Relaxed surfaces of AlCu3Pt2Ir6S16 (I-42m)

Miller indices refer to the conventional cell with roughly a = 9.9 Å, c = 19.8 Å. A slab's termination, or an adsorbate's site, needn't be the most stable one. Unless it was free, the lattice is the bulk crystal's, which may come from another functional.

A (001) slab (4 Al, 12 Cu, 24 Ir, 8 Pt and 64 S atoms), relaxed in r2SCAN with the first 58 atoms held:
112
Lattice="9.9256 0 0 0 9.9256 0 0 0 34.1555" pbc="T T F"
Cu 7.437 2.489 12.111
Cu 2.489 7.437 12.111
S 3.613 3.613 13.246
S 6.312 6.312 13.246
S 1.354 1.354 13.28
S 8.572 8.572 13.28
Ir 3.738 1.226 13.367
Ir 1.226 3.738 13.367
Ir 8.7 6.188 13.367
Ir 6.188 8.7 13.367
S 6.08 1.122 13.457
S 8.803 3.846 13.457
S 1.122 6.08 13.457
S 3.846 8.803 13.457
Al 0 0 14.595
Al 4.963 4.963 14.595
S 3.846 1.122 15.733
S 1.122 3.846 15.733
S 8.803 6.08 15.733
S 6.08 8.803 15.733
Ir 6.188 1.226 15.822
Ir 8.7 3.738 15.822
Ir 1.226 6.188 15.822
Ir 3.738 8.7 15.822
S 8.572 1.354 15.91
S 6.312 3.613 15.943
S 3.613 6.312 15.943
S 1.354 8.572 15.91
Cu 2.489 2.489 17.078
Cu 7.437 7.437 17.078
S 6.294 1.349 18.202
S 8.577 3.632 18.202
S 1.349 6.294 18.202
S 3.632 8.577 18.202
Pt 8.687 1.239 18.323
Ir 6.199 3.726 18.322
Ir 3.726 6.199 18.322
Pt 1.239 8.687 18.323
S 1.161 1.161 18.434
S 3.831 3.831 18.424
S 6.094 6.094 18.424
S 8.764 8.764 18.434
Cu 4.963 0 19.553
Cu 0 4.963 19.553
S 8.794 1.131 20.683
S 6.124 3.801 20.673
S 3.801 6.124 20.673
S 1.131 8.794 20.683
Ir 1.236 1.236 20.785
Pt 3.724 3.724 20.784
Pt 6.201 6.201 20.784
Ir 8.689 8.689 20.785
S 3.614 1.331 20.905
S 1.331 3.614 20.905
S 8.594 6.312 20.905
S 6.312 8.594 20.905
Cu 7.452 2.474 22.029
Cu 2.474 7.452 22.029
Cu 2.468 2.468 7.955
S 6.324 1.375 8.375
S 8.575 3.586 8.363
S 1.375 6.324 8.375
S 3.586 8.575 8.363
S 1.035 1.035 8.481
Ir 8.619 1.262 8.511
Pt 6.263 3.72 8.469
S 3.903 3.903 8.485
S 6.131 6.131 8.463
Pt 3.72 6.263 8.469
Ir 1.262 8.619 8.511
S 8.783 8.783 8.481
Cu 4.954 0.008 9.62
Cu 0.008 4.954 9.62
S 8.763 1.142 10.759
S 6.086 3.856 10.832
S 3.856 6.086 10.832
S 1.142 8.763 10.759
Pt 1.226 1.226 10.868
Ir 3.752 3.752 10.869
Ir 6.182 6.182 10.856
Pt 8.685 8.685 10.86
S 3.63 1.36 10.978
S 1.36 3.63 10.978
S 8.569 6.29 10.975
S 6.29 8.569 10.975
S 1.355 1.355 23.158
S 3.61 3.61 23.19
S 6.315 6.315 23.196
S 8.571 8.571 23.161
Ir 3.752 1.21 23.274
Ir 1.21 3.752 23.274
Ir 8.723 6.165 23.267
Ir 6.165 8.723 23.267
S 6.066 1.111 23.385
S 8.828 3.845 23.384
S 1.111 6.066 23.385
S 3.845 8.828 23.384
Al 0.007 0.007 24.534
Al 4.957 4.957 24.569
Ir 6.194 1.274 25.634
Ir 8.699 3.683 25.634
Ir 1.274 6.194 25.634
Ir 3.683 8.699 25.634
S 3.832 1.135 25.68
S 1.135 3.832 25.68
S 8.882 6.001 25.659
S 6.001 8.882 25.659
S 8.575 1.338 25.804
S 6.319 3.619 25.817
S 3.619 6.319 25.817
S 1.338 8.575 25.804
Cu 7.437 7.437 26.193

A (001) slab (4 Al, 12 Cu, 24 Ir, 8 Pt and 64 S atoms), relaxed in r2SCAN with the first 56 atoms held:
112
Lattice="9.9256 0 0 0 9.9256 0 0 0 33.0309" pbc="T T F"
S 3.613 3.613 12.122
S 6.312 6.312 12.122
Ir 3.738 1.226 12.242
S 1.354 1.354 12.155
Ir 1.226 3.738 12.242
Ir 8.7 6.188 12.242
S 8.572 8.572 12.155
Ir 6.188 8.7 12.242
S 6.08 1.122 12.332
S 8.803 3.846 12.332
S 1.122 6.08 12.332
S 3.846 8.803 12.332
Al 0 0 13.47
Al 4.963 4.963 13.47
S 3.846 1.122 14.608
S 1.122 3.846 14.608
S 8.803 6.08 14.608
S 6.08 8.803 14.608
Ir 6.188 1.226 14.698
Ir 8.7 3.738 14.698
Ir 1.226 6.188 14.698
Ir 3.738 8.7 14.698
S 8.572 1.354 14.785
S 6.312 3.613 14.818
S 3.613 6.312 14.818
S 1.354 8.572 14.785
Cu 2.489 2.489 15.953
Cu 7.437 7.437 15.953
S 6.294 1.349 17.078
S 8.577 3.632 17.078
S 1.349 6.294 17.078
S 3.632 8.577 17.078
Pt 8.687 1.239 17.198
Ir 6.199 3.726 17.198
Ir 3.726 6.199 17.198
Pt 1.239 8.687 17.198
S 1.161 1.161 17.309
S 3.831 3.831 17.3
S 6.094 6.094 17.3
S 8.764 8.764 17.309
Cu 4.963 0 18.429
Cu 0 4.963 18.429
S 6.124 3.801 19.549
S 3.801 6.124 19.549
S 8.794 1.131 19.558
S 1.131 8.794 19.558
Ir 1.236 1.236 19.66
Pt 3.724 3.724 19.659
Pt 6.201 6.201 19.659
Ir 8.689 8.689 19.66
S 3.614 1.331 19.78
S 1.331 3.614 19.78
S 8.594 6.312 19.78
S 6.312 8.594 19.78
Cu 7.452 2.474 20.905
Cu 2.474 7.452 20.905
S 6.341 1.367 7.311
S 8.559 3.585 7.311
S 3.827 3.827 7.338
S 6.099 6.099 7.338
S 1.367 6.341 7.311
S 3.585 8.559 7.311
S 1.114 1.114 7.36
Ir 8.654 1.272 7.416
Pt 6.22 3.705 7.381
Pt 3.705 6.22 7.381
Ir 1.272 8.654 7.416
S 8.812 8.812 7.36
Cu 4.963 0 8.501
Cu 0 4.963 8.501
S 8.782 1.144 9.647
S 1.144 8.782 9.647
Pt 1.235 1.235 9.74
Ir 3.747 3.747 9.734
S 6.072 3.854 9.698
S 3.854 6.072 9.698
Ir 6.179 6.179 9.734
Pt 8.69 8.69 9.74
S 3.63 1.362 9.852
S 1.362 3.63 9.852
S 8.564 6.295 9.852
S 6.295 8.564 9.852
Cu 7.426 2.499 10.987
Cu 2.499 7.426 10.987
S 1.356 1.356 22.039
S 8.57 8.57 22.039
Ir 3.759 1.208 22.15
S 3.612 3.612 22.089
Ir 1.208 3.759 22.15
Ir 8.718 6.166 22.15
S 6.313 6.313 22.089
Ir 6.166 8.718 22.15
S 6.081 1.109 22.252
S 8.816 3.844 22.252
S 1.109 6.081 22.252
S 3.844 8.816 22.252
Al 0 0 23.399
Al 4.963 4.963 23.451
S 3.909 1.062 24.545
Ir 6.233 1.261 24.535
Ir 8.665 3.693 24.535
S 1.062 3.909 24.545
S 8.864 6.016 24.545
Ir 1.261 6.233 24.535
Ir 3.693 8.665 24.535
S 6.016 8.864 24.545
S 8.588 1.338 24.709
S 6.31 3.616 24.728
S 3.616 6.31 24.728
S 1.338 8.588 24.709
Cu 2.507 2.507 25.114
Cu 7.419 7.419 25.114

A (112) slab (4 Al, 12 Cu, 24 Ir, 8 Pt and 64 S atoms), relaxed in r2SCAN with the first 44 atoms held:
112
Lattice="12.1499 0 0 0 14.0369 0 0 0 25.0543" pbc="T T F"
S 4.043 0 10.553
S 10.108 3.522 10.562
S 4.074 7.018 10.567
S 10.108 10.515 10.562
S 10.281 0 10.719
S 0.915 1.6 10.677
S 6.995 1.926 10.685
S 4.225 3.506 10.66
S 7 5.093 10.679
S 0.908 5.376 10.671
S 10.297 7.018 10.678
S 0.908 8.661 10.671
S 7 8.944 10.679
S 4.225 10.531 10.66
S 6.995 12.111 10.685
S 0.915 12.437 10.677
Cu 8.089 0 11.468
Cu 2.015 3.499 11.455
Cu 8.102 7.018 11.45
Cu 2.015 10.538 11.455
Ir 6.07 3.508 12.148
Ir 6.07 10.529 12.148
Ir 12.138 0 12.163
Pt 12.136 7.018 12.165
Al 4.041 0 12.889
Cu 10.116 3.509 12.889
Al 4.041 7.018 12.889
Cu 10.116 10.528 12.889
S 5.115 5.104 13.649
S 5.115 8.933 13.649
S 1.839 0 13.668
S 11.227 1.614 13.659
S 5.142 1.908 13.668
S 7.919 3.497 13.656
S 11.212 5.404 13.68
S 1.862 7.018 13.692
S 11.212 8.633 13.68
S 7.919 10.54 13.656
S 5.142 12.129 13.668
S 11.227 12.423 13.659
S 8.092 0 13.795
S 2 3.506 13.804
S 8.124 7.018 13.766
S 2 10.531 13.804
S 3.161 5.418 7.946
S 3.161 8.619 7.946
S 0.012 0 8.035
S 5.982 0 8.022
S 9.134 1.846 7.985
S 11.974 3.502 7.976
Cu 1.992 3.603 8.015
S 9.171 5.163 7.994
S 5.997 7.018 8.008
S 9.171 8.874 7.994
Cu 1.992 10.433 8.015
S 11.974 10.535 7.976
S 9.134 12.191 7.985
S 3.063 1.688 8.055
S 6.045 3.519 8.067
S 0.029 7.018 8.073
S 6.045 10.518 8.067
S 3.063 12.348 8.055
Al 8.126 7.018 8.62
Al 8.097 0 8.722
Ir 2.025 0 9.249
Ir 5.008 1.787 9.281
Pt 11.125 1.756 9.303
Ir 8.079 3.509 9.307
Ir 11.166 5.24 9.305
Ir 5.058 5.256 9.304
Pt 2.026 7.018 9.325
Ir 5.058 8.78 9.304
Ir 11.166 8.797 9.305
Ir 8.079 10.528 9.307
Ir 5.008 12.25 9.281
Pt 11.125 12.281 9.303
Pt 10.129 0 15.041
Ir 7.086 1.76 15.046
Pt 7.086 5.262 15.048
Ir 10.129 7.018 15.029
Pt 7.086 8.775 15.048
Ir 7.086 12.277 15.046
Ir 0.997 1.76 15.057
Ir 4.022 3.508 15.062
Ir 0.995 5.256 15.052
Ir 0.995 8.781 15.052
Ir 4.022 10.529 15.062
Ir 0.997 12.277 15.057
S 12.142 0 16.309
S 6.067 3.505 16.294
S 12.132 7.018 16.304
S 6.067 10.532 16.294
S 6.176 0 16.375
S 9.015 1.68 16.381
S 2.935 1.931 16.413
S 0.181 3.515 16.369
S 2.929 5.09 16.41
S 9.037 5.429 16.4
S 9.037 8.608 16.4
S 2.929 8.947 16.41
S 0.181 10.522 16.369
S 2.935 12.106 16.413
S 9.015 12.357 16.381
S 6.189 7.018 16.484
Cu 4.002 0 16.714
Cu 10.138 3.537 16.685
Cu 10.138 10.5 16.685
Cu 3.989 7.018 16.761
Pt 8.136 0 17.711
Ir 1.982 3.511 17.741
Ir 8.108 7.018 17.693
Ir 1.982 10.526 17.741

A (101) slab (4 Al, 12 Cu, 24 Ir, 8 Pt and 64 S atoms), relaxed in r2SCAN with the first 56 atoms held:
112
Lattice="9.9256 0 0 -4.9628 11.0901 0 0 0 31.6525" pbc="T T F"
Cu 0 11.083 11.598
S -1.354 3.857 12.018
S -3.831 9.567 12.105
Ir 6.188 3.878 12.171
S 1.349 9.279 12.184
Ir 3.726 9.429 12.153
S 3.846 3.912 12.304
Cu -2.489 7.762 12.703
S 8.764 0.475 13.138
S 1.354 6.209 13.195
Pt 1.239 0.539 13.257
S 6.08 5.948 13.323
Ir 3.738 6.074 13.27
S 3.632 0.598 13.409
Al 0 4.428 13.817
S 3.632 8.258 14.225
S 6.08 2.908 14.312
S 1.354 2.646 14.439
Ir 3.738 2.781 14.364
Pt 1.239 8.316 14.378
S -1.161 8.381 14.497
Cu 7.437 1.093 14.932
S 3.846 4.943 15.33
Ir 6.188 4.977 15.463
S 1.131 10.379 15.53
Ir -1.236 10.517 15.482
S -3.614 10.666 15.451
S -1.354 4.998 15.616
Cu 4.963 8.862 16.036
S 3.613 1.605 16.445
Ir 1.226 1.657 16.611
S 6.294 7.05 16.638
Pt -1.239 7.208 16.593
S 1.161 7.341 16.574
S 8.803 1.689 16.747
Cu 2.489 5.534 17.154
S -1.131 9.366 17.554
Ir -1.226 3.853 17.709
S 6.312 4.016 17.652
Ir 1.236 9.41 17.693
S 1.122 3.724 17.766
S 3.614 9.475 17.831
Al 4.963 2.207 18.255
S 1.122 0.689 18.745
S -1.349 6.029 18.679
Ir 8.7 0.561 18.801
Ir 6.199 6.094 18.818
S 6.312 0.397 18.859
S 3.831 6.138 18.957
Cu -2.474 9.969 19.357
S -1.122 2.725 19.764
Ir 1.226 2.757 19.9
S 6.124 8.163 19.937
Pt 3.724 8.296 19.917
S 1.331 8.453 19.873
S 3.613 2.809 20.065
S 3.746 6.033 7.627
S 1.434 0.29 7.681
S 6.024 0.697 7.786
S -0.919 6.137 7.815
Ir 1.492 6.164 7.913
Pt 3.709 0.573 7.953
Cu 0.094 1.875 7.985
S 3.817 2.794 8.62
S -3.564 8.381 8.773
Cu 2.145 10.155 8.76
Ir 6.08 2.743 8.915
S 1.119 8.163 8.898
Ir -1.2 8.261 8.883
S 8.472 2.889 8.989
Al 4.968 6.687 9.355
S -1.386 10.349 9.829
Ir -1.196 5.044 9.939
S 1.131 5.135 9.881
Ir -3.705 10.463 9.904
S 6.321 4.88 9.985
S 3.84 10.562 10.099
Cu 2.523 3.286 10.434
S -1.092 7.162 10.888
S 1.163 1.487 11.033
Pt 8.666 1.645 11.048
S 6.272 1.838 10.996
Ir 1.226 7.201 11.03
S 3.614 7.259 11.201
Cu 0.023 6.664 20.385
S 1.353 4.885 20.919
S 3.615 10.498 20.888
Ir 3.687 4.982 21.026
S 6.095 5.122 21.001
Ir 1.213 10.524 21.039
S -1.103 10.561 21.2
Cu 7.459 3.269 21.585
S 3.809 7.105 22.013
Ir 3.74 1.614 22.149
S 1.353 1.795 22.105
S 6.053 1.483 22.212
Pt 6.251 7.216 22.175
S -1.296 7.284 22.191
Al 4.985 11.02 22.746
S 3.496 3.816 23.109
Pt 1.067 3.866 23.239
Ir -1.192 9.418 23.179
S 1.109 9.528 23.157
Cu 2.066 7.481 23.367
S -3.555 9.3 23.368
S -1.209 3.387 23.55
Ir -1.186 5.565 23.777
Ir 6.412 0.423 24.173
S 4.009 0.46 24.241
S 6.689 6.151 24.246
S 1.01 5.884 24.444
S 8.678 0.492 24.48
